Relaxed structures: P4/nmm AgLaOS(001) on Pm-3m BaSnO3(100)

1 cell of AgLaOS(001) on 1 of BaSnO3(100), with [010] along [010]; the film is strained by +1.8% and +1.8% in the plane and −2.0% along its normal. The learned potential PET-MAD placed the film on the substrate, for up to three pairs of terminations. DFT then relaxed up to 6 Å on each side of the interface, with the rest of the substrate held and the rest of the film rigid, and the same atoms of each slab alone.

The interface (4 Ag, 5 Ba, 4 La, 19 O, 4 S and 5 Sn atoms), relaxed in r2SCAN+rVV10:
41
Lattice="4.1233 0 0 0 4.1233 0 0 0 50.4" pbc="T T F"
O 2.059 2.06 6.776
Ba 0.001 4.122 6.9
O 0 2.06 8.837
Sn 2.061 2.059 8.815
O 2.062 4.122 8.837
O 2.061 2.062 10.886
Ba 4.121 4.12 10.915
O 2.062 0 12.949
O 0 2.062 12.949
Sn 2.062 2.062 12.949
Ba 0 0 15.011
O 2.062 2.062 15.011
O 2.062 0 17.073
O 0 2.062 17.073
Sn 2.062 2.062 17.073
Ba 0 0 19.134
O 2.062 2.062 19.134
O 2.062 0 21.181
Sn 2.061 2.062 21.194
O 4.122 2.067 21.193
Ba 4.12 0.005 23.229
O 2.061 2.052 23.256
O 2.064 0.006 25.179
Sn 2.059 2.076 25.324
O 4.121 2.178 25.335
Ag 4.121 0.147 26.844
S 2.047 1.527 27.908
La 4.09 3.105 29.692
O 4.093 1.071 30.869
O 2.031 3.144 30.896
La 2.03 1.072 32.086
S 4.091 3.132 33.601
Ag 4.094 1.071 35.303
Ag 2.027 3.132 35.301
S 2.032 1.071 37.004
La 4.092 3.133 38.524
O 4.094 1.071 39.718
O 2.032 3.133 39.745
La 2.027 1.069 40.897
S 4.096 3.145 42.546
Ag 2.036 3.105 43.678

The strained slab of P4/nmm AgLaOS(001) alone (4 Ag, 4 La, 4 O and 4 S atoms), relaxed in r2SCAN+rVV10:
16
Lattice="4.1233 0 0 0 4.1233 0 0 0 30.24" pbc="T T F"
Ag 4.085 1.066 6.747
S 2.023 1.084 7.874
La 4.077 3.141 9.504
O 4.079 1.079 10.689
O 2.017 3.141 10.715
La 2.017 1.08 11.899
S 4.077 3.141 13.414
Ag 4.08 1.079 15.116
Ag 2.014 3.14 15.114
S 2.018 1.079 16.817
La 4.078 3.142 18.337
O 4.08 1.079 19.53
O 2.018 3.141 19.558
La 2.013 1.077 20.71
S 4.082 3.153 22.359
Ag 2.022 3.113 23.491

The interface (4 Ag, 5 Ba, 4 La, 19 O, 4 S and 5 Sn atoms), relaxed in r2SCAN+rVV10:
41
Lattice="4.1233 0 0 0 4.1233 0 0 0 51.2" pbc="T T F"
Sn 2.06 2.06 6.889
O 4.122 2.059 6.87
O 2.064 4.122 6.87
O 2.062 2.061 8.915
Ba 4.122 4.12 8.862
O 0.001 2.061 10.971
Sn 2.062 2.06 10.977
O 2.064 4.122 10.972
Ba 0 0 13.032
O 2.062 2.062 13.032
O 2.062 0 15.093
O 0 2.062 15.093
Sn 2.062 2.062 15.093
Ba 0 0 17.155
O 2.062 2.062 17.155
O 2.062 0 19.217
O 0 2.062 19.217
Sn 2.062 2.062 19.217
Ba 0 0.004 21.272
O 2.062 2.064 21.272
O 2.061 0.006 23.344
O 0 2.076 23.337
Sn 2.061 2.072 23.337
Ba 4.122 0.05 25.367
O 2.062 2.027 25.369
Ag 2.059 2.313 27.564
S 4.12 2.535 28.77
La 2.055 0.394 30.4
O 4.117 0.403 31.604
O 2.055 2.461 31.58
La 4.117 2.462 32.793
S 2.054 0.399 34.308
Ag 4.114 0.399 36.008
Ag 2.057 2.461 36.01
S 4.118 2.461 37.711
La 2.055 0.4 39.231
O 2.057 2.461 40.424
O 4.119 0.4 40.452
La 4.114 2.459 41.604
S 2.06 0.412 43.253
Ag 4.123 0.372 44.385
